Relaxed structures from a DFT study of the reaction C4H9S* + H2O → BuSH + OH* at a full inhibitor layer of butanethiol (bound by BuSH → C4H9S* + ½ H2; 6.1 per nm²) on bare Cu(111)

They can include metastable forms and reference structures, such as a clean host or a free molecule. Learned potentials proposed many of the starting structures, and made any amorphous part.

A slab (C36Cu108H83OS9), relaxed in r2SCAN+rVV10 with the first 54 atoms held:
237
Lattice="13.0813 0 0 -6.5407 11.3288 0 0 0 30" pbc="T T F"
Cu 2.907 0 6
Cu 7.267 0 6
Cu 11.628 0 6
Cu 0.727 1.259 6
Cu 5.087 1.259 6
Cu 9.448 1.259 6
Cu -1.454 2.518 6
Cu 2.907 2.518 6
Cu 7.267 2.518 6
Cu 0.727 3.776 6
Cu 5.087 3.776 6
Cu 9.448 3.776 6
Cu -1.454 5.035 6
Cu 2.907 5.035 6
Cu 7.267 5.035 6
Cu -3.634 6.294 6
Cu 0.727 6.294 6
Cu 5.087 6.294 6
Cu -1.454 7.553 6
Cu 2.907 7.553 6
Cu 7.267 7.553 6
Cu -3.634 8.811 6
Cu 0.727 8.811 6
Cu 5.087 8.811 6
Cu -5.814 10.07 6
Cu -1.453 10.07 6
Cu 2.907 10.07 6
Cu 1.454 0 8.056
Cu 5.814 0 8.056
Cu 10.174 0 8.056
Cu -0.727 1.259 8.056
Cu 3.634 1.259 8.056
Cu 7.994 1.259 8.056
Cu 1.454 2.518 8.056
Cu 5.814 2.518 8.056
Cu 10.174 2.518 8.056
Cu -0.727 3.776 8.056
Cu 3.634 3.776 8.056
Cu 7.994 3.776 8.056
Cu -2.907 5.035 8.056
Cu 1.454 5.035 8.056
Cu 5.814 5.035 8.056
Cu -0.727 6.294 8.056
Cu 3.634 6.294 8.056
Cu 7.994 6.294 8.056
Cu -2.907 7.553 8.056
Cu 1.454 7.553 8.056
Cu 5.814 7.553 8.056
Cu -5.087 8.811 8.056
Cu -0.727 8.811 8.056
Cu 3.634 8.811 8.056
Cu -2.907 10.07 8.056
Cu 1.454 10.07 8.056
Cu 5.814 10.07 8.056
Cu 2.167 1.243 10.123
Cu 6.525 1.24 10.136
Cu 10.889 1.261 10.143
Cu -0.01 2.52 10.11
Cu 4.36 2.509 10.099
Cu 8.709 2.505 10.075
Cu 2.183 3.749 10.1
Cu 6.542 3.755 10.096
Cu 10.9 3.759 10.089
Cu 0.002 5.022 10.119
Cu 4.353 5.02 10.136
Cu 8.715 5.042 10.149
Cu -2.193 6.292 10.125
Cu 2.187 6.29 10.094
Cu 6.532 6.284 10.077
Cu -0.003 7.528 10.092
Cu 4.362 7.531 10.089
Cu 8.725 7.518 10.106
Cu -2.188 8.796 10.127
Cu 2.177 8.797 10.127
Cu 6.526 8.814 10.116
Cu -4.364 10.043 10.119
Cu -0.001 10.062 10.091
Cu 4.356 10.074 10.084
Cu -2.175 11.302 10.084
Cu 2.179 11.305 10.094
Cu 6.538 11.315 10.091
Cu 5.081 1.229 12.149
Cu 0.73 1.255 12.134
Cu 9.434 1.251 12.145
Cu 2.919 2.524 12.148
Cu 7.25 2.539 12.146
Cu 9.39 3.72 12.09
Cu 7.257 5.046 12.141
Cu -1.397 5.054 12.118
Cu 0.767 6.333 12.136
Cu 5.101 6.329 12.146
Cu 7.227 7.566 12.084
Cu 0.765 8.8 12.128
Cu 5.094 8.821 12.129
Cu -1.445 10.08 12.146
Cu 2.929 10.104 12.145
Cu -3.621 11.24 12.114
Cu 0.729 11.255 12.149
Cu 5.083 11.301 12.133
Cu -1.487 2.612 12.191
Cu 0.754 3.72 12.159
Cu 5.087 3.709 12.155
Cu 2.924 5.014 12.152
Cu -1.413 7.505 12.159
Cu 2.938 7.495 12.151
Cu -3.62 8.762 12.166
Cu 7.259 10.081 12.161
Cu -3.611 6.278 12.3
S 3.532 1.172 13.937
S 7.926 1.198 13.92
S -0.751 1.342 13.893
S -2.67 4.659 13.907
S 1.419 5.031 13.93
S 5.784 4.95 13.923
S -0.645 8.791 13.929
S 3.633 8.781 13.92
S 8.658 7.624 14.028
H -5.308 9.355 14.409
O -5.564 10.308 14.428
H -4.713 10.781 14.379
H 5.536 7.851 15.087
H 5.339 0.212 15.218
H 9.685 0.18 15.22
H 7.405 3.724 15.213
H 1.187 7.882 15.195
H 5.481 9.623 15.205
H 1.179 1.08 15.32
H 9.739 1.948 15.302
H 5.332 1.981 15.308
H 0.568 2.724 15.345
H 3.096 3.974 15.29
H 7.693 5.475 15.277
H 3.311 5.731 15.251
C 4.887 8.711 15.282
H -2.968 9.044 15.337
H 1.158 9.648 15.263
C 4.703 1.088 15.369
C 9.079 1.079 15.363
C 0.274 1.674 15.397
H -0.989 3.932 15.442
C 6.927 4.697 15.356
C 2.575 4.933 15.375
H -1.113 5.689 15.404
C 0.542 8.75 15.353
C -1.691 4.763 15.468
C -3.466 8.093 15.542
H -2.691 7.336 15.661
H 12.129 0.339 16.54
H 7.608 0.178 16.641
C 4.179 8.609 16.619
H -5.108 8.985 16.603
H 3.298 0.118 16.672
C 3.92 1.024 16.667
C 8.28 1.044 16.653
C -0.497 1.33 16.656
H 3.222 1.868 16.714
H 7.628 1.923 16.699
H 9.918 3.793 16.698
H 5.375 4.006 16.672
H 1.035 4.285 16.73
C -2.569 4.714 16.704
C 6.146 4.786 16.654
C 1.81 5.056 16.68
H 9.79 5.535 16.683
H 5.606 5.741 16.682
H 1.279 6.015 16.704
H 3.581 7.691 16.651
H -0.781 7.769 16.733
C -0.187 8.689 16.681
H 3.465 9.437 16.71
H -0.903 9.517 16.746
H 11.755 2.033 16.787
H 8.126 7.258 16.849
C -4.376 8.184 16.752
H 5.843 7.802 17.725
H 5.758 9.548 17.735
H 9.819 0.121 17.848
H 1.154 0.548 17.781
H 1.477 7.915 17.812
C 5.143 8.642 17.8
H 1.363 9.655 17.823
H 5.502 0.182 17.865
C 4.817 1.036 17.901
C 9.162 0.998 17.897
C 0.396 1.331 17.894
H 5.453 1.929 17.875
H 9.83 1.865 17.896
H 0.949 2.277 17.948
H 7.591 3.73 17.856
H 3.244 3.976 17.864
C 7.026 4.667 17.894
C 2.716 4.936 17.902
H 7.778 5.462 17.882
H 3.495 5.704 17.856
C 0.761 8.742 17.876
H -3.004 9.353 17.929
H -1.017 3.965 17.994
C -1.741 4.788 17.985
H -1.141 5.707 17.974
C -3.597 8.438 18.039
H -2.872 7.63 18.191
C 4.423 8.599 19.142
H -5.198 9.395 19.148
H 7.709 0.104 19.246
H 12.147 0.173 19.159
C 4.023 1.008 19.201
C 8.364 0.977 19.195
C -0.381 1.116 19.186
C -2.588 4.739 19.25
C 6.231 4.741 19.191
C 1.954 5.051 19.216
H 3.82 7.691 19.236
C 0.027 8.685 19.209
H 3.401 0.11 19.263
H 3.357 1.872 19.273
H 7.731 1.865 19.282
H 11.973 1.916 19.348
H 9.899 3.822 19.29
H 5.492 3.937 19.25
H 1.203 4.262 19.307
H 9.797 5.58 19.293
H 5.689 5.688 19.266
H 1.431 6.009 19.284
H -0.548 7.759 19.302
C -4.504 8.557 19.257
H -0.678 9.516 19.308
H 3.746 9.451 19.251
H 7.977 7.652 19.39
H 5.127 8.621 19.976
H 4.682 1.018 20.072
H 9.023 0.951 20.066
H 0.284 1.088 20.052
H 6.883 4.66 20.064
H -1.966 4.774 20.147
H 2.625 4.975 20.074
H 0.722 8.732 20.05
H -3.929 8.714 20.172

A slab (C36Cu108H83OS9), relaxed in r2SCAN+rVV10 with the first 54 atoms held:
237
Lattice="13.0813 0 0 -6.5407 11.3288 0 0 0 30" pbc="T T F"
Cu 2.907 0 6
Cu 7.267 0 6
Cu 11.628 0 6
Cu 0.727 1.259 6
Cu 5.087 1.259 6
Cu 9.448 1.259 6
Cu -1.454 2.518 6
Cu 2.907 2.518 6
Cu 7.267 2.518 6
Cu 0.727 3.776 6
Cu 5.087 3.776 6
Cu 9.448 3.776 6
Cu -1.454 5.035 6
Cu 2.907 5.035 6
Cu 7.267 5.035 6
Cu -3.634 6.294 6
Cu 0.727 6.294 6
Cu 5.087 6.294 6
Cu -1.454 7.553 6
Cu 2.907 7.553 6
Cu 7.267 7.553 6
Cu -3.634 8.811 6
Cu 0.727 8.811 6
Cu 5.087 8.811 6
Cu -5.814 10.07 6
Cu -1.453 10.07 6
Cu 2.907 10.07 6
Cu 1.454 0 8.056
Cu 5.814 0 8.056
Cu 10.174 0 8.056
Cu -0.727 1.259 8.056
Cu 3.634 1.259 8.056
Cu 7.994 1.259 8.056
Cu 1.454 2.518 8.056
Cu 5.814 2.518 8.056
Cu 10.174 2.518 8.056
Cu -0.727 3.776 8.056
Cu 3.634 3.776 8.056
Cu 7.994 3.776 8.056
Cu -2.907 5.035 8.056
Cu 1.454 5.035 8.056
Cu 5.814 5.035 8.056
Cu -0.727 6.294 8.056
Cu 3.634 6.294 8.056
Cu 7.994 6.294 8.056
Cu -2.907 7.553 8.056
Cu 1.454 7.553 8.056
Cu 5.814 7.553 8.056
Cu -5.087 8.811 8.056
Cu -0.727 8.811 8.056
Cu 3.634 8.811 8.056
Cu -2.907 10.07 8.056
Cu 1.454 10.07 8.056
Cu 5.814 10.07 8.056
Cu 2.168 1.246 10.13
Cu 6.53 1.25 10.133
Cu 10.888 1.25 10.127
Cu -0.003 2.517 10.094
Cu 4.364 2.521 10.103
Cu 8.716 2.517 10.098
Cu 2.176 3.758 10.091
Cu 6.539 3.759 10.113
Cu 10.899 3.754 10.097
Cu -0.016 5.023 10.135
Cu 4.344 5.018 10.121
Cu 8.708 5.021 10.136
Cu -2.183 6.289 10.092
Cu 2.176 6.291 10.096
Cu 6.542 6.285 10.099
Cu -0.004 7.531 10.093
Cu 4.352 7.539 10.082
Cu 8.721 7.531 10.097
Cu -2.197 8.8 10.133
Cu 2.163 8.8 10.136
Cu 6.527 8.801 10.128
Cu -4.36 10.07 10.097
Cu -0.008 10.065 10.09
Cu 4.356 10.066 10.094
Cu -2.183 11.313 10.099
Cu 2.179 11.309 10.088
Cu 6.539 11.312 10.088
Cu 9.461 1.248 12.137
Cu 0.736 1.257 12.142
Cu 2.912 2.549 12.124
Cu 2.916 5.023 12.143
Cu -3.619 6.318 12.149
Cu 0.731 6.326 12.143
Cu 5.083 6.316 12.098
Cu -1.452 7.486 12.144
Cu 7.274 7.503 12.147
Cu 0.726 8.795 12.148
Cu 5.092 8.789 12.15
Cu -5.818 10.122 12.128
Cu -1.454 10.105 12.14
Cu 2.915 10.104 12.142
Cu 0.73 11.255 12.131
Cu 5.091 11.27 12.135
Cu 5.107 1.26 12.151
Cu 7.278 2.546 12.158
Cu -1.442 2.55 12.151
Cu 0.736 3.722 12.153
Cu 5.087 3.749 12.182
Cu 9.462 3.716 12.155
Cu -1.45 5.023 12.151
Cu 7.304 5.03 12.176
Cu 2.913 7.49 12.153
Cu -3.635 8.796 12.153
Cu -3.628 11.284 12.164
S 3.653 1.203 13.929
S 7.981 1.157 13.902
S 12.316 1.255 13.91
S 1.428 5.015 13.914
S -0.806 8.761 13.909
S 3.564 8.779 13.916
S -5.151 8.944 13.915
S 5.895 4.907 13.952
S 10.136 4.959 13.961
H -3.446 10.114 15.129
H 9.826 0.261 15.172
H 1.141 0.602 15.231
H 6.471 2.962 15.22
H -1.202 3.89 15.231
H 8.622 6.068 15.23
H 7.477 7.036 15.231
H 5.283 7.728 15.23
H 0.971 7.753 15.184
H 5.605 1.408 15.323
H 9.694 2.02 15.337
H 0.873 2.349 15.286
H 3.12 3.99 15.28
H -1.052 5.653 15.279
H 3.288 5.752 15.265
H 0.976 9.517 15.325
H 5.387 9.498 15.311
H -1.534 11.088 15.301
C 4.705 0.805 15.403
C 9.13 1.083 15.355
C 0.381 1.375 15.362
C 6.615 4.021 15.411
H 7.685 4.219 15.396
C -1.753 4.822 15.38
C 2.573 4.932 15.37
H -3.349 8.36 15.374
C 0.339 8.629 15.356
C 4.704 8.647 15.367
C -4.021 9.218 15.361
O 8.015 6.516 15.846
C 8.353 0.909 16.646
H 3.491 2.068 16.647
H 5.682 5.534 16.62
H -1.065 7.621 16.637
C -0.456 8.534 16.645
H 1.268 11.287 16.624
H 12.22 0.22 16.675
C 3.949 1.073 16.69
C -0.401 1.215 16.653
H 7.591 1.689 16.716
H 11.849 1.929 16.664
H 9.841 4.045 16.725
H 1.011 4.231 16.661
C 5.965 4.48 16.706
C -2.502 4.856 16.7
C 1.768 5.021 16.654
H 1.212 5.965 16.663
H 3.231 7.767 16.656
C 3.909 8.628 16.658
H 7.467 8.606 16.668
C -4.801 9.33 16.66
H -1.168 9.365 16.694
H 3.27 9.517 16.706
H -5.264 10.319 16.735
H 3.121 0.365 16.781
H -3.074 5.786 16.776
H 5.038 3.919 16.861
H -3.451 8.077 17.741
H 10.024 0.198 17.809
H 7.728 5.008 17.784
H 1.14 7.726 17.845
H 5.455 7.69 17.824
H 5.392 0.032 17.912
H 1.283 0.701 17.898
C 4.847 0.984 17.922
C 9.249 0.97 17.88
C 0.453 1.412 17.903
H 5.611 1.765 17.861
H 9.783 1.927 17.883
H 0.918 2.404 17.874
H -1.002 3.827 17.862
H 3.16 3.958 17.898
C 6.881 4.331 17.918
C -1.588 4.75 17.915
C 2.631 4.916 17.909
H -0.86 5.568 17.892
H 3.411 5.685 17.88
C 0.431 8.558 17.885
C 4.81 8.575 17.888
C -3.92 9.058 17.875
H 5.485 9.438 17.877
H 1.044 9.465 17.871
H -3.102 9.785 17.917
H 7.295 3.318 17.954
H 12.287 0.251 19.247
C 8.481 0.813 19.186
C 4.073 1.123 19.227
C -0.344 1.247 19.191
C 6.166 4.633 19.228
C -2.37 4.794 19.221
C 1.834 5.032 19.203
H 5.753 5.647 19.223
H -0.982 7.594 19.223
H 3.369 7.68 19.246
H 7.616 8.294 19.182
C -0.366 8.496 19.182
C 4.024 8.554 19.192
C -4.702 9.076 19.181
H 1.401 11.191 19.219
H 3.352 0.311 19.349
H 7.743 1.61 19.31
H 11.926 1.976 19.254
H 3.514 2.063 19.254
H 9.999 3.965 19.281
H 1.087 4.238 19.281
H -2.946 5.721 19.299
H 1.303 5.985 19.263
H -1.037 9.354 19.273
H 3.393 9.443 19.283
H -5.211 10.033 19.329
H 5.334 3.943 19.396
H 9.153 0.845 20.047
H -4.049 8.91 20.041
H 4.743 1.109 20.09
H 0.291 1.375 20.07
H 6.843 4.555 20.081
H -1.71 4.734 20.088
H 2.49 4.961 20.074
H 0.292 8.493 20.054
H 4.689 8.526 20.058

A slab (C36Cu108H81S9), relaxed in r2SCAN+rVV10 with the first 54 atoms held:
234
Lattice="13.0813 0 0 -6.5407 11.3288 0 0 0 30" pbc="T T F"
Cu 2.907 0 6
Cu 7.267 0 6
Cu 11.628 0 6
Cu 0.727 1.259 6
Cu 5.087 1.259 6
Cu 9.448 1.259 6
Cu -1.454 2.518 6
Cu 2.907 2.518 6
Cu 7.267 2.518 6
Cu 0.727 3.776 6
Cu 5.087 3.776 6
Cu 9.448 3.776 6
Cu -1.454 5.035 6
Cu 2.907 5.035 6
Cu 7.267 5.035 6
Cu -3.634 6.294 6
Cu 0.727 6.294 6
Cu 5.087 6.294 6
Cu -1.454 7.553 6
Cu 2.907 7.553 6
Cu 7.267 7.553 6
Cu -3.634 8.811 6
Cu 0.727 8.811 6
Cu 5.087 8.811 6
Cu -5.814 10.07 6
Cu -1.453 10.07 6
Cu 2.907 10.07 6
Cu 1.454 0 8.056
Cu 5.814 0 8.056
Cu 10.174 0 8.056
Cu -0.727 1.259 8.056
Cu 3.634 1.259 8.056
Cu 7.994 1.259 8.056
Cu 1.454 2.518 8.056
Cu 5.814 2.518 8.056
Cu 10.174 2.518 8.056
Cu -0.727 3.776 8.056
Cu 3.634 3.776 8.056
Cu 7.994 3.776 8.056
Cu -2.907 5.035 8.056
Cu 1.454 5.035 8.056
Cu 5.814 5.035 8.056
Cu -0.727 6.294 8.056
Cu 3.634 6.294 8.056
Cu 7.994 6.294 8.056
Cu -2.907 7.553 8.056
Cu 1.454 7.553 8.056
Cu 5.814 7.553 8.056
Cu -5.087 8.811 8.056
Cu -0.727 8.811 8.056
Cu 3.634 8.811 8.056
Cu -2.907 10.07 8.056
Cu 1.454 10.07 8.056
Cu 5.814 10.07 8.056
Cu 2.165 1.249 10.133
Cu 6.526 1.249 10.133
Cu 10.886 1.249 10.133
Cu -0.004 2.516 10.093
Cu 4.356 2.516 10.093
Cu 8.717 2.516 10.093
Cu 2.178 3.756 10.095
Cu 6.539 3.757 10.094
Cu 10.899 3.757 10.095
Cu -0.014 5.025 10.134
Cu 4.346 5.025 10.133
Cu 8.707 5.025 10.133
Cu -2.184 6.292 10.093
Cu 2.176 6.292 10.093
Cu 6.536 6.292 10.093
Cu -0.002 7.533 10.095
Cu 4.358 7.533 10.095
Cu 8.719 7.533 10.094
Cu -2.195 8.801 10.133
Cu 2.165 8.801 10.134
Cu 6.526 8.801 10.133
Cu -4.365 10.068 10.093
Cu -0.004 10.068 10.093
Cu 4.356 10.068 10.093
Cu -2.183 11.31 10.093
Cu 2.178 11.309 10.094
Cu 6.538 11.31 10.094
Cu 0.732 1.252 12.147
Cu 5.093 1.253 12.146
Cu 9.453 1.252 12.146
Cu -1.446 2.557 12.146
Cu 2.915 2.556 12.148
Cu 7.275 2.558 12.146
Cu 0.734 3.721 12.146
Cu 5.095 3.722 12.146
Cu 9.455 3.721 12.145
Cu -1.448 5.029 12.147
Cu 2.913 5.028 12.146
Cu 7.273 5.029 12.145
Cu -3.626 6.334 12.146
Cu 0.735 6.333 12.147
Cu 5.095 6.333 12.146
Cu -1.446 7.497 12.146
Cu 2.914 7.497 12.146
Cu 7.274 7.498 12.145
Cu -3.629 8.804 12.147
Cu 0.731 8.805 12.148
Cu 5.093 8.805 12.146
Cu -5.807 10.11 12.145
Cu -1.446 10.111 12.144
Cu 2.914 10.11 12.146
Cu -3.626 11.273 12.143
Cu 0.734 11.274 12.146
Cu 5.094 11.273 12.144
S 3.572 1.242 13.915
S 7.933 1.248 13.916
S 12.29 1.248 13.916
S 1.395 5.021 13.916
S 5.756 5.024 13.916
S 10.112 5.023 13.917
S -0.793 8.804 13.916
S 3.574 8.799 13.915
S 7.931 8.8 13.916
H 5.373 0.357 15.247
H -1.178 4.118 15.247
H 0.996 7.9 15.249
H 1.008 0.364 15.25
H 9.726 0.353 15.251
H 0.995 2.134 15.262
H 5.358 2.127 15.262
H 9.725 2.123 15.262
H 3.177 4.11 15.252
H 7.546 4.125 15.251
H -1.168 5.889 15.258
H 3.2 5.88 15.256
H 7.553 5.895 15.258
H -3.37 7.889 15.255
H 5.359 7.892 15.251
H -3.348 9.659 15.259
H 1.008 9.671 15.256
H 5.371 9.663 15.263
C 0.368 1.243 15.359
C 4.732 1.236 15.357
C 9.092 1.237 15.358
C -1.807 5.006 15.357
C 2.555 5.003 15.357
C 6.916 5.012 15.358
C -3.992 8.781 15.359
C 0.368 8.789 15.356
C 4.731 8.781 15.359
H 3.299 0.332 16.676
H 12.014 0.343 16.676
H 7.647 0.351 16.675
C -0.421 1.229 16.654
C 3.945 1.218 16.654
C 8.303 1.229 16.654
H -1.095 2.093 16.68
H 3.27 2.082 16.681
H 7.638 2.101 16.681
H 1.097 4.145 16.678
H 5.467 4.138 16.678
H 9.827 4.13 16.677
C -2.592 5.004 16.654
C 1.769 5.011 16.654
C 6.13 5.011 16.655
H -3.251 5.88 16.682
H 1.121 5.895 16.68
H 5.471 5.888 16.681
H -1.082 7.917 16.676
H 3.278 7.906 16.674
H 7.628 7.922 16.677
C -4.781 8.788 16.655
C -0.418 8.79 16.653
C 3.942 8.779 16.654
H -5.429 9.672 16.681
H -1.075 9.668 16.679
H 3.285 9.656 16.681
H 1.152 0.379 17.856
H 5.518 0.367 17.852
H 9.865 0.361 17.856
C 0.475 1.24 17.89
C 4.842 1.229 17.887
C 9.199 1.23 17.889
H 1.121 2.125 17.86
H 5.489 2.114 17.856
H 9.856 2.107 17.86
H -1.036 4.123 17.854
H 3.315 4.114 17.855
H 7.687 4.133 17.853
C -1.694 4.998 17.888
C 2.667 4.997 17.888
C 7.027 5.007 17.888
H -1.03 5.869 17.856
H 3.341 5.86 17.855
H 7.69 5.879 17.858
H -3.237 7.89 17.857
H 1.137 7.909 17.854
H 5.494 7.895 17.857
C -3.885 8.773 17.89
C 0.479 8.785 17.887
C 4.837 8.772 17.89
H -3.21 9.636 17.859
H 5.503 9.641 17.86
H 1.144 9.656 17.855
C -0.316 1.224 19.191
C 4.054 1.213 19.19
C 8.407 1.224 19.191
C -2.483 4.999 19.191
C 1.878 5.009 19.191
C 6.238 5.005 19.191
C -4.676 8.783 19.191
C -0.311 8.787 19.189
C 4.045 8.773 19.191
H 3.425 0.321 19.259
H 7.768 0.339 19.259
H 12.136 0.331 19.259
H -0.977 2.093 19.262
H 3.394 2.082 19.262
H 7.757 2.101 19.261
H 1.22 4.138 19.261
H 5.591 4.125 19.258
H 9.95 4.12 19.259
H -3.125 5.882 19.262
H 1.247 5.9 19.261
H 5.596 5.887 19.264
H -0.96 7.909 19.258
H 3.395 7.895 19.258
H 7.747 7.912 19.259
H -5.307 9.674 19.262
H -0.952 9.671 19.259
H 3.405 9.658 19.261
H 0.345 1.234 20.06
H 4.716 1.222 20.058
H 9.068 1.227 20.06
H -1.821 4.995 20.059
H 2.541 4.999 20.059
H 6.9 5.001 20.059
H -4.015 8.772 20.061
H 0.35 8.784 20.058
H 4.705 8.768 20.061

A slab (C32Cu108H73OS8), relaxed in r2SCAN+rVV10 with the first 54 atoms held:
222
Lattice="13.0813 0 0 -6.5407 11.3288 0 0 0 30" pbc="T T F"
Cu 2.907 0 6
Cu 7.267 0 6
Cu 11.628 0 6
Cu 0.727 1.259 6
Cu 5.087 1.259 6
Cu 9.448 1.259 6
Cu -1.454 2.518 6
Cu 2.907 2.518 6
Cu 7.267 2.518 6
Cu 0.727 3.776 6
Cu 5.087 3.776 6
Cu 9.448 3.776 6
Cu -1.454 5.035 6
Cu 2.907 5.035 6
Cu 7.267 5.035 6
Cu -3.634 6.294 6
Cu 0.727 6.294 6
Cu 5.087 6.294 6
Cu -1.454 7.553 6
Cu 2.907 7.553 6
Cu 7.267 7.553 6
Cu -3.634 8.811 6
Cu 0.727 8.811 6
Cu 5.087 8.811 6
Cu -5.814 10.07 6
Cu -1.453 10.07 6
Cu 2.907 10.07 6
Cu 1.454 0 8.056
Cu 5.814 0 8.056
Cu 10.174 0 8.056
Cu -0.727 1.259 8.056
Cu 3.634 1.259 8.056
Cu 7.994 1.259 8.056
Cu 1.454 2.518 8.056
Cu 5.814 2.518 8.056
Cu 10.174 2.518 8.056
Cu -0.727 3.776 8.056
Cu 3.634 3.776 8.056
Cu 7.994 3.776 8.056
Cu -2.907 5.035 8.056
Cu 1.454 5.035 8.056
Cu 5.814 5.035 8.056
Cu -0.727 6.294 8.056
Cu 3.634 6.294 8.056
Cu 7.994 6.294 8.056
Cu -2.907 7.553 8.056
Cu 1.454 7.553 8.056
Cu 5.814 7.553 8.056
Cu -5.087 8.811 8.056
Cu -0.727 8.811 8.056
Cu 3.634 8.811 8.056
Cu -2.907 10.07 8.056
Cu 1.454 10.07 8.056
Cu 5.814 10.07 8.056
Cu 2.151 1.248 10.102
Cu 6.538 1.248 10.085
Cu 10.888 1.248 10.095
Cu -0.008 2.507 10.121
Cu 4.349 2.524 10.101
Cu 8.706 2.525 10.107
Cu 6.542 3.748 10.103
Cu 10.901 3.746 10.102
Cu 2.176 3.757 10.086
Cu -0.015 5.027 10.128
Cu 4.351 5.03 10.128
Cu 8.709 5.028 10.132
Cu -2.183 6.286 10.091
Cu 2.178 6.288 10.096
Cu 6.542 6.289 10.093
Cu 0.002 7.537 10.096
Cu 4.359 7.538 10.092
Cu 8.72 7.537 10.096
Cu -2.191 8.795 10.132
Cu 2.165 8.798 10.132
Cu 6.522 8.799 10.129
Cu -4.366 10.065 10.087
Cu -0.001 10.074 10.104
Cu 4.358 10.077 10.101
Cu -2.191 11.3 10.103
Cu 2.166 11.299 10.109
Cu 6.534 11.318 10.124
Cu 5.089 1.25 12.065
Cu 9.444 1.251 12.078
Cu 2.934 2.536 12.13
Cu 0.715 3.728 12.131
Cu -1.463 5.01 12.143
Cu 2.908 5.011 12.142
Cu 7.261 5.007 12.146
Cu -3.635 6.339 12.138
Cu 0.728 6.337 12.148
Cu 5.092 6.347 12.131
Cu -1.45 7.481 12.13
Cu 2.907 7.488 12.136
Cu 7.268 7.49 12.145
Cu -3.635 8.819 12.146
Cu 0.72 8.823 12.148
Cu 5.074 8.821 12.145
Cu -5.825 10.103 12.132
Cu -3.607 11.291 12.131
Cu 0.702 1.252 12.195
Cu -1.446 2.522 12.184
Cu 7.282 2.505 12.196
Cu 5.086 3.702 12.158
Cu 9.438 3.7 12.158
Cu -1.457 10.126 12.163
Cu 2.897 10.13 12.16
Cu 0.739 11.326 12.195
Cu 5.094 11.308 12.18
O 2.33 1.252 13.529
S 1.376 5.019 13.903
S 5.687 5.05 13.894
S 10.066 5.039 13.9
S -0.847 8.774 13.895
S 3.511 8.788 13.901
S 7.901 8.809 13.903
S 11.616 1.25 14.057
S 6.903 1.254 14.056
H 2.568 1.258 14.462
H 0.505 0.365 15.15
H 8.888 0.371 15.133
H 8.888 2.135 15.133
H 0.499 2.143 15.153
H 7.469 4.118 15.208
H -1.222 4.15 15.23
H -1.224 5.924 15.24
H 7.49 5.889 15.243
H 5.303 7.901 15.242
H 0.925 9.716 15.214
H 5.313 9.675 15.222
C -0.114 1.252 15.317
C 8.266 1.253 15.309
H 3.154 4.175 15.295
C -1.854 5.035 15.339
C 6.849 5.009 15.331
H 3.137 5.942 15.258
H -3.411 7.896 15.257
H 0.954 7.945 15.254
C 0.308 8.823 15.337
C 4.677 8.793 15.336
H -3.399 9.664 15.283
C 2.509 5.054 15.367
C -4.041 8.783 15.362
C -2.644 5.021 16.633
C 6.069 4.988 16.631
C 1.697 5.072 16.647
C -4.849 8.771 16.645
C -0.475 8.845 16.636
C 3.889 8.818 16.632
H 3.255 9.713 16.648
C 12.343 1.247 16.699
C 7.671 1.253 16.707
H 5.432 4.096 16.656
H 9.794 4.134 16.651
H 1.024 4.207 16.662
H 5.39 5.848 16.664
H -3.319 5.885 16.659
H 1.049 5.956 16.655
H 7.59 7.883 16.662
H -1.151 7.982 16.669
H 3.204 7.963 16.659
H -5.527 9.632 16.655
H -1.114 9.735 16.658
H 7.023 0.376 16.827
H 11.694 0.369 16.799
H 7.019 2.127 16.825
H 11.684 2.117 16.8
H 0.951 0.382 17.721
H 9.393 0.387 17.665
H 0.937 2.133 17.725
H 9.385 2.133 17.666
C 0.291 1.252 17.824
C 8.739 1.257 17.796
H -1.069 4.177 17.834
H 7.661 4.151 17.816
H -1.112 5.923 17.849
H 7.615 5.897 17.822
H 1.073 7.941 17.828
H 5.406 7.897 17.849
H 5.478 9.642 17.827
H 1.114 9.687 17.821
H 3.213 4.172 17.881
C -1.752 5.033 17.87
C 6.977 5.007 17.857
C 2.572 5.061 17.897
H 3.252 5.92 17.871
H -3.283 7.944 17.87
C -3.971 8.797 17.893
C 0.433 8.83 17.862
C 4.782 8.797 17.868
H -3.339 9.691 17.871
C -0.369 1.243 19.197
C 8.149 1.253 19.199
H 5.576 4.086 19.233
H 9.913 4.102 19.225
C -2.548 5.001 19.168
C 6.198 4.982 19.165
C 1.759 5.086 19.185
H 5.533 5.847 19.244
H -3.217 5.864 19.241
H 1.125 5.976 19.234
H 7.676 7.872 19.237
H -1.009 7.986 19.249
H 3.304 7.999 19.245
C -4.782 8.77 19.182
C 3.988 8.849 19.166
C -0.347 8.853 19.17
H -5.449 9.634 19.246
H -0.972 9.748 19.237
H 3.383 9.76 19.22
H 12.084 0.356 19.321
H -1.014 2.118 19.324
H 1.103 4.214 19.253
H 7.528 0.368 19.361
H 7.518 2.131 19.362
H 0.367 1.249 20.004
H 8.93 1.257 19.963
H -1.892 5.011 20.041
H 6.866 4.994 20.029
H 0.321 8.844 20.034
H 4.645 8.833 20.038
H 2.406 5.088 20.065
H -4.135 8.781 20.061

A molecule (C4H10S), relaxed in r2SCAN+rVV10:
15
C4H10S
C -0.343 -0.312 2.082
C 0.44 -0.173 0.784
C -0.393 0.44 -0.333
C 0.348 0.595 -1.653
S 0.842 -0.972 -2.447
H -0.7 0.658 2.435
H -1.216 -0.954 1.944
H 0.268 -0.749 2.873
H 0.806 -1.151 0.462
H 1.326 0.449 0.95
H -1.295 -0.161 -0.493
H -0.738 1.434 -0.023
H 1.292 1.125 -1.502
H -0.235 1.174 -2.369
H -0.401 -1.404 -2.711
